Relaxed structures: amorphous Si40Al31Hf29 oxynitride with 13% N

A learned potential made each cell by melting and quenching, and DFT then relaxed it at 0 K.

A cell of the glass, with its volume free (Al12Hf10N8O56Si15), relaxed in r2SCAN+rVV10:
101
Lattice="10.7653 0 0 0 10.7653 0 0 0 10.7653" pbc="T T T"
O 1.74 4.158 0.053
Si 7.63 2.892 0.152
O 10.505 5.734 0.251
O 2.646 6.461 0.338
Al 0.968 7.103 0.277
O 3.443 2.052 0.433
O 8.736 4.11 0.548
O 9.671 9.727 0.577
O 5.607 7.427 0.724
Si 8.956 5.725 0.85
N 6.389 2.494 1.222
Al 4.329 6.39 1.312
O 5.756 10.5 1.324
O 3.078 9.661 1.537
O 0.379 2.47 1.583
Hf 4.504 3.386 1.579
O 0.252 7.687 1.807
Si 10.119 9.141 2.017
Si 6.3 1.067 2.125
O 5.321 5.244 2.349
O 8.45 5.94 2.325
O 7.667 0.68 2.832
N 3.462 7.221 2.917
O 8.814 8.764 2.944
Al 3.887 9.075 2.987
O 5.039 1.552 3.134
O 3.343 4.038 3.104
O 0.413 9.713 3.081
Si 0.606 2.336 3.151
Hf 1.49 7.907 3.506
O 8.013 3.419 3.71
O 2.023 1.759 3.825
Al 7.902 5.134 3.774
O 10.258 1.467 3.862
O 0.722 3.885 3.871
O 5.309 9.364 3.893
Hf 4.465 5.72 4.145
O 2.577 9.419 4.272
Hf 8.387 1.696 4.38
Si 8.567 8.848 4.526
Al 2.678 3.4 4.619
O 0.942 6.399 4.639
Si 4.963 1.551 4.815
Si 0.025 5.078 4.802
O 6.476 5.426 4.804
O 9.291 5.611 4.75
Al 2.243 0.286 4.933
O 7.243 8.018 4.897
O 8.392 10.362 5.194
O 6.481 1.228 5.272
O 4.464 3.024 5.263
Si 5.74 8.678 5.277
O 3.876 0.565 5.413
O 3.122 5.017 5.487
O 9.849 8.464 5.517
O 5.01 7.265 5.713
O 10.73 4.223 6.245
O 1.041 0.374 6.269
O 2.066 2.835 6.305
O 9.406 1.684 6.447
O 5.894 9.635 6.545
Hf 9.935 10.389 6.636
Al 6.988 0.201 6.714
Hf 6.678 6.196 6.713
O 8.155 4.624 7.139
Al 9.775 7.593 7.14
Hf 3.6 3.91 7.208
Hf 0.461 2.254 7.321
O 8.086 7.36 7.32
Si 9.783 4.791 7.494
O 6.938 1.794 7.59
O 5.398 4.768 7.556
O 10.441 6.184 7.837
O 0.002 8.873 7.813
O 8.256 10.302 7.814
Al 8.089 3.04 8.133
N 4.021 2.278 8.553
N 9.899 3.495 8.565
O 2.753 5.117 8.569
O 10.506 0.374 8.678
Al 5.77 2.002 8.904
O 6.189 6.58 9.05
Al 0.891 9.817 9.037
O 1.389 2.327 9.2
Al 5.676 4.896 9.343
N 6.84 3.484 9.503
O 2.368 0.127 9.747
O 6.306 0.517 9.697
Si 2.882 1.766 9.702
Hf 8.705 10.695 9.808
O 4.361 9.397 10.06
Si 2.871 5.077 10.181
N 1.524 8.625 10.203
O 7.033 9.032 10.164
N 8.795 1.768 10.43
Si 6.73 7.409 10.35
Si 5.75 10.03 10.546
Hf 10.72 3.35 10.588
O 8.169 6.744 10.646
N 4.456 4.8 10.726
Si 2.849 9.542 10.715

A cell of the glass, with its volume free (Al11Hf11N9O55Si15), relaxed in r2SCAN+rVV10:
101
Lattice="10.7256 0 0 0 10.7256 0 0 0 10.7256" pbc="T T T"
O 7.47 1.826 0.005
Si 5.807 9.2 0.036
Hf 2.101 5.227 0.203
Al 3.998 7.439 0.192
N 10.664 6.56 0.49
Al 10.269 8.32 0.732
Al 9.041 2.209 0.778
N 3.368 3.809 0.784
O 2.281 0.641 0.912
O 5.671 7.693 0.863
Si 7.351 4.7 0.98
O 5.219 2 1.116
O 8.046 6.188 1.142
O 6.243 10.163 1.223
O 8.807 3.862 1.333
O 8.606 8.748 1.371
O 2.929 6.879 1.509
O 10.669 9.984 1.468
Al 6.628 1.072 1.609
Al 7.237 7.623 1.702
O 8.573 0.86 1.892
Si 9.197 10.108 2.189
O 6.372 4.546 2.271
N 1.344 4.976 2.338
Hf 9.926 5.487 2.368
Si 2.064 1.057 2.514
O 0.776 2.022 2.568
Hf 4.616 3.362 2.571
Si 2.663 5.959 2.901
O 3.333 1.897 3.035
O 4.083 5.267 3.246
O 10.514 7.312 3.156
O 6.209 1.638 3.255
O 6.906 7.707 3.402
Al 1.095 3.508 3.456
O 1.853 10.506 3.477
O 8.849 9.714 3.688
O 8.425 5.659 3.778
N 10.153 3.866 4.09
O 2.142 6.758 4.221
Hf 6.417 5.59 4.429
Si 7.629 8.845 4.382
Si 0.664 7.353 4.51
O 5.663 3.643 4.646
Si 6.457 2.192 4.742
O 2.238 3.638 4.745
O 6.494 9.903 4.73
O 8.001 2.471 4.948
Si 2.163 9.966 4.96
O 1.013 8.805 5.139
O 3.703 9.638 5.106
Si 9.591 2.633 5.159
O 10.136 1.141 5.338
Al 9.297 5.095 5.281
O 8.302 8.082 5.582
O 10.444 6.543 5.673
O 5.263 6.591 5.662
O 5.841 1.409 6.071
O 7.687 5.235 6.088
O 1.733 0.244 6.242
Si 2.522 3.69 6.297
Hf 5.277 10.019 6.259
O 9.738 3.569 6.544
Al 10.688 0.199 6.653
O 3.689 2.575 6.724
Al 9.466 7.692 6.753
O 2.745 5.155 6.888
O 1.401 2.8 7.13
O 10.291 9.254 7.219
Al 5.372 2.693 7.424
Hf 4.311 6.281 7.378
O 6.61 9.108 7.395
Al 2.622 1.324 7.493
O 5.384 4.511 7.491
O 3.915 8.315 7.506
O 3.951 0.079 7.774
O 7.186 2.88 8.113
Hf 7.269 5.037 8.137
O 10.52 0.941 8.226
O 0.606 7.191 8.184
N 8.558 7.07 8.26
Hf 10.575 2.996 8.432
O 6.045 6.753 8.537
Si 7.115 8.004 8.454
Si 0.518 8.758 8.517
Si 3.501 9.43 8.618
O 9.146 4.396 8.899
N 1.852 9.64 8.895
O 2.152 1.575 9.225
N 5.059 2.151 9.17
Hf 10.169 6.045 9.349
O 0.897 4.51 9.431
Si 6.55 2.754 9.677
O 3.371 6.328 9.721
O 7.105 8.883 9.839
O 10.359 9.155 9.863
N 4.26 9.153 10.12
Hf 0.805 0.332 10.183
N 6.728 4.369 10.213
O 10.38 2.02 10.447
Hf 3.664 2.063 10.609

A cell of the glass, with its volume free (Al12Hf11N8O56Si14), relaxed in r2SCAN+rVV10:
101
Lattice="10.7143 0 0 0 10.7143 0 0 0 10.7143" pbc="T T T"
O 3.503 5.979 0.314
O 7.299 9.219 0.279
Si 3.241 9.359 0.338
O 0.796 1.68 0.52
Al 9.833 2.225 0.53
Hf 5.384 4.981 0.691
Hf 7.685 7.222 0.708
O 2.303 8.091 0.944
Hf 4.88 1.723 1.122
O 8.661 0.964 1.203
O 5.785 7.167 1.21
N 4.38 10.277 1.222
N 9.834 7.182 1.278
O 9.456 3.698 1.417
O 7.394 5.317 1.471
O 6.171 3.217 1.685
Hf 0.142 5.308 1.717
Si 3.201 6.806 1.769
O 3.385 2.841 1.921
Al 7.788 3.724 2.053
O 4.359 5.528 2.537
Hf 1.589 1.748 2.639
O 1.097 3.809 2.627
O 1.936 6.116 2.6
O 7.744 7.708 2.754
O 3.928 7.95 2.756
O 2.327 10.711 2.79
Si 8.868 1.091 2.857
O 5.425 1.042 3.042
O 10.395 1.427 3.042
Al 9.466 7.627 3.059
O 7.93 2.395 3.345
Hf 5.841 7.254 3.34
Hf 2.913 4.319 3.403
Hf 4.146 10.024 3.351
O 10.016 6 3.71
O 8.355 10.569 3.72
N 10.224 8.791 4.202
Al 6.433 1.814 4.271
O 2.542 2.489 4.272
N 5.691 8.993 4.42
O 6.192 5.727 4.554
O 2.623 9.151 4.868
Si 9.219 9.895 4.982
O 5.668 3.121 5.126
Al 1.004 8.554 5.15
O 4.176 0.378 5.323
O 3.809 4.606 5.334
Si 10.531 5.847 5.263
O 0.507 4.399 5.459
O 6.766 0.745 5.599
Si 5.468 4.702 5.561
O 1.089 6.861 5.654
Si 6.378 9.845 5.7
O 9.952 0.257 5.922
O 8.023 9.178 5.92
Hf 3.537 2.335 6.052
Si 3.09 10.137 6.08
O 2.033 0.594 6.423
O 9.46 6.188 6.405
O 0.723 8.975 6.909
Si 0.805 4.002 7.045
O 6.039 5.05 7.048
Al 0.48 0.071 7.123
O 2.069 3.06 7.068
N 5.979 9.791 7.339
O 3.348 9.251 7.366
O 10.244 3.151 7.521
Al 0.92 7.228 7.54
O 7.649 2.537 7.667
N 4.631 2.121 7.802
O 4.746 7.026 7.832
Al 7.564 9.003 7.78
O 1.058 5.394 7.899
Hf 6.401 1.031 8.027
Al 9.024 6.288 8.113
Si 6.131 6.236 8.198
N 7.503 7.269 8.338
Si 8.893 3.2 8.429
Si 3.813 8.17 8.444
O 0.615 0.759 8.703
O 8.177 10.39 8.701
O 2.327 7.358 8.77
O 10.315 7.38 8.799
O 8.758 4.756 8.872
O 3.136 4.259 9.025
Si 3.895 2.865 9.118
Al 2.299 5.632 9.563
O 9.11 2.245 9.728
O 6.077 5.614 9.694
O 2.991 1.671 9.912
N 4.325 8.83 9.868
Si 1.548 0.904 9.966
O 6.054 0.743 10.124
O 4.938 3.2 10.353
O 1.907 10.084 10.429
Al 8.502 10.445 10.429
Hf 0.361 8.058 10.589
Al 5.666 9.791 10.641
O 0.922 5.737 10.677
O 10.014 9.642 10.668

A cell of the glass, with its volume free (Al10Hf11N8O55Si15), relaxed in r2SCAN+rVV10:
99
Lattice="10.7971 0 0 0 10.7971 0 0 0 10.7971" pbc="T T T"
Si 7.17 0.34 0.038
Al 3.507 1.056 0.238
Hf 3.396 8.523 0.481
Si 0.163 8.878 0.458
O 3.767 4.365 0.562
O 6.531 4.226 0.738
Si 0.191 4.039 0.767
O 6.958 7.458 0.812
O 10.345 2.489 0.984
O 9.645 4.895 0.97
O 10.651 7.442 1.06
N 4.08 10.322 1.058
Hf 8.863 6.68 1.181
O 4.303 7.013 1.238
O 6.431 0.536 1.466
Si 8.79 2.02 1.46
N 0.188 10.117 1.646
Si 3.058 3.757 1.835
O 3.586 2.151 1.883
N 1.396 4.088 1.902
Si 5.304 10.377 2.192
Si 7.029 4.277 2.265
O 8.896 0.689 2.438
O 2.388 8.715 2.432
Hf 5.747 7.052 2.548
N 8.021 2.991 2.6
O 7.615 5.809 2.596
O 5.924 8.995 2.668
Si 1.407 9.979 2.786
O 8.806 8.064 2.851
O 5.757 4.493 3.277
O 2.028 0.498 3.406
O 3.314 4.21 3.429
Al 3.471 1.37 3.534
Hf 9.436 9.846 3.524
O 4.902 0.298 3.637
Al 1.542 4.56 3.656
Al 8.056 1.697 3.936
O 1.097 6.169 3.984
O 4.058 7.314 4.053
O 0.591 9.294 4.107
Al 8.294 7.167 4.355
Hf 2.07 7.716 4.397
O 7.695 10.758 4.431
O 9.743 1.658 4.534
O 6.566 7.29 4.602
O 6.515 2.172 4.909
O 1.049 3.451 4.924
Hf 5.091 3.726 4.965
O 8.968 5.71 4.98
O 3.728 2.169 5.08
O 8.943 8.601 5.24
Al 5.078 7.755 5.413
Hf 6.059 0.238 5.546
Si 10.571 2.594 5.51
O 3.53 4.465 6.125
O 6.798 4.538 6.138
O 4.916 9.364 6.147
Si 8.491 4.804 6.211
O 9.423 3.47 6.266
O 0.835 1.642 6.409
Al 2.34 3.079 6.449
N 2.323 7.494 6.415
O 9.81 10.596 6.591
O 4.89 6.564 6.701
Si 8.774 9.36 6.676
O 7.255 9.869 6.93
Al 3.213 5.976 6.958
Si 0.297 0.399 7.394
O 1.231 4.193 7.413
O 5.534 0.939 7.475
N 8.474 5.653 7.687
O 1.341 10.003 7.684
O 3.236 2.354 7.777
Hf 6.358 5.791 7.834
O 9.335 8.296 7.752
Hf 1.92 8.204 8.275
Hf 5.341 9.566 8.289
Si 9.385 6.828 8.431
Si 4.346 1.511 8.482
O 0.205 6.503 8.592
O 6.35 7.669 8.612
O 10.597 1.195 8.674
Si 1.192 5.098 8.714
O 2.594 5.967 8.666
O 5.483 4.572 8.962
O 3.925 0.078 9.118
O 3.778 8.413 9.11
O 8.711 7.128 9.907
N 6.702 9.906 9.873
O 4.736 2.153 10.023
Al 7.218 8.166 10.048
O 0.755 4.305 10.051
O 10.036 9.635 10.165
O 1.562 8.568 10.417
Al 5.175 3.882 10.501
Hf 10.702 0.772 10.559
O 1.815 1.123 10.709
N 8.411 1.392 10.725

A cell of the glass, with its volume free (Al12Hf10N8O54Si14), relaxed in r2SCAN+rVV10:
98
Lattice="10.6641 0 0 0 10.6641 0 0 0 10.6641" pbc="T T T"
O 4.239 4.862 0.048
Al 2.901 5.996 0.014
Hf 7.904 5.621 0.102
O 10.201 1.169 0.18
O 1.072 9.703 0.196
Si 0.403 5.664 0.674
Hf 7.102 8.756 0.748
N 9.701 4.819 0.939
O 0.06 7.307 0.921
O 6.295 0.048 1.343
O 8.247 2.548 1.325
O 6.68 4.669 1.255
O 5.479 7.74 1.411
O 1.894 5.537 1.526
Al 5.12 4.056 1.616
O 7.956 7.084 1.601
Hf 2.775 9.488 1.586
O 9.021 9.473 1.592
O 2.098 0.876 1.999
Hf 10.625 0.104 2.062
N 4.666 2.151 2.075
Al 9.467 7.821 2.093
Al 9.438 3.541 2.251
Si 5.483 0.677 2.621
O 10.37 2.066 2.711
N 4.312 5.356 2.694
Si 4.782 6.999 2.663
Si 3.029 1.968 2.849
O 3.315 7.787 2.789
O 1.196 9.058 2.765
O 4.255 10.194 2.784
O 2.365 3.491 2.927
Si 2.66 5.095 2.939
O 10.004 4.398 3.685
O 9.629 7.475 3.732
O 10.234 0.074 4.033
O 6.208 0.289 3.994
O 5.645 7.49 3.973
Al 1.945 7.937 4.035
O 1.825 5.966 4.061
O 3.19 1.535 4.393
Si 10.086 1.671 4.353
O 8.549 2.155 4.6
Hf 4.979 9.428 4.693
Hf 0.533 4.471 5.18
O 3.09 8.762 5.199
Si 9.902 7.532 5.272
N 0.566 2.413 5.359
O 0.771 8.092 5.433
Al 5.866 6.71 5.613
Al 2.347 2.246 5.781
O 4.342 5.973 5.849
O 2.555 4.069 5.895
O 9.984 5.992 5.909
O 7.171 5.731 6.004
Al 7.719 2.315 6.1
O 8.89 8.232 6.282
O 5.798 8.324 6.28
O 4.914 10.587 6.27
O 6.004 2.402 6.436
Si 3.32 5.22 6.78
O 8.741 3.603 6.944
Al 8.55 5.372 6.868
Si 4.89 1.396 6.999
Hf 2.078 8.537 7.042
O 8.347 1.11 7.147
O 3.4 1.916 7.131
O 2.133 6.3 7.221
O 0.335 4.35 7.603
Al 5.584 9.451 7.644
O 1.776 10.323 7.7
O 7.336 9.527 7.995
Si 9.945 3.188 8.073
O 4.051 4.688 8.145
O 0.193 1.884 8.226
Al 0.551 6.023 8.221
O 3.915 8.744 8.167
Hf 9.011 8.152 8.26
Si 8.102 0.231 8.418
O 5.347 0.57 8.387
O 9.208 6.061 8.378
N 0.47 7.981 8.439
O 9.545 10.119 8.763
Hf 0.634 0.251 9.181
O 6.506 5.222 9.235
Si 5.124 4.424 9.336
O 9.07 3.205 9.473
O 5.304 2.87 9.756
Si 4.063 8.926 9.797
O 5.689 9.064 9.836
N 7.617 0.926 9.872
N 1.259 5.839 9.893
O 7.95 7.684 9.924
Al 1.099 7.954 10.196
Hf 5.554 1.021 10.308
O 3.727 10.41 10.505
Si 8.77 1.982 10.59
N 3.014 7.866 10.614

A cell of the glass, with its volume free (Al11Hf11N9O55Si15), relaxed in r2SCAN+rVV10:
101
Lattice="10.8676 0 0 0 10.8676 0 0 0 10.8676" pbc="T T T"
Si 4.283 5.339 0.022
O 4.543 10.039 0.032
Si 1.135 8.474 0.1
O 0.149 9.733 0.092
Si 7.174 4.59 0.198
Al 4.66 8.271 0.336
Si 5.06 0.524 0.861
N 5.784 5.274 0.872
Si 1.599 3.936 0.999
N 2.954 5.007 1.043
O 8.898 8.189 0.952
N 7.913 3.276 1.086
Hf 9.987 6.082 1.079
O 4.028 1.611 1.46
O 0.281 4.632 1.613
O 1.856 8.437 1.609
O 1.767 2.601 1.916
O 4.438 7.431 1.871
O 5.792 10.787 2.156
Al 3.333 6.146 2.448
Si 8.554 7.932 2.512
N 8.339 6.237 2.607
Si 3.003 1.915 2.677
Hf 6.161 6.415 2.682
O 10.564 7.336 2.668
Si 7.79 2.91 2.764
O 6.915 8.355 2.766
O 8.035 1.327 3.001
Si 1.133 7.969 3.014
O 6.463 3.609 3.379
Hf 7.246 10.431 3.371
O 2.641 0.597 3.54
O 9.03 9.159 3.498
O 9 3.686 3.595
O 4.544 5.64 3.618
O 2.122 6.741 3.571
O 3.506 3.026 3.824
Al 8.504 5.36 4.199
N 0.988 8.925 4.407
O 1.049 3.315 4.741
O 6.857 5.775 4.725
O 3.815 8.807 4.803
Al 10.226 3.55 4.914
Al 10.096 9.01 4.915
Hf 5.408 4.379 5.032
Si 2.556 3.463 5.11
Hf 2.452 10.243 5.06
O 6.559 10.508 5.171
N 9.832 5.239 5.397
O 9.326 10.488 5.515
O 5.512 2.419 5.597
O 3.198 4.862 5.596
Hf 2.723 7.083 5.617
O 9.625 2.225 5.823
O 0.843 0.517 6.211
O 9.685 7.818 6.154
O 4.115 0.121 6.25
O 2.932 2.304 6.315
Si 10.078 0.83 6.38
Hf 5.232 9.18 6.449
Si 10.387 6.325 6.499
O 4.544 7.077 6.481
O 7.255 8.599 6.482
Si 4.554 1.654 6.592
O 1.121 6.491 6.604
Al 7.764 10.379 6.586
O 2.569 8.865 6.976
O 5.511 4.664 7.118
Al 1.82 1.414 7.457
Al 8.316 7.655 7.566
O 9.131 0.466 7.693
O 6.433 10.757 7.693
O 9.534 6.18 7.917
O 0.656 2.492 8.031
O 4.752 2.045 8.124
O 0.291 9.481 8.19
O 7.142 6.412 8.294
Hf 5.167 6.464 8.273
O 5.235 8.583 8.393
Si 1.899 9.487 8.362
O 2.413 0.162 8.466
Al 5.476 3.559 8.521
Al 8.443 5.084 8.889
N 8.358 8.785 9.028
O 9.548 3.697 9.283
O 4.376 4.639 9.404
Si 0.026 2.809 9.467
N 7.033 3.783 9.467
Hf 9.806 10.24 9.492
Hf 6.427 10.031 9.551
O 2.253 8.688 9.771
O 10.152 1.49 10.116
O 4.203 6.867 10.174
Hf 8.091 2.103 10.309
O 8.088 0.069 10.404
O 1.214 3.456 10.354
Al 7.947 7.656 10.429
O 6.001 1.168 10.564
N 8.345 5.824 10.619
O 0.398 7.046 10.784
O 6.372 8.298 10.804
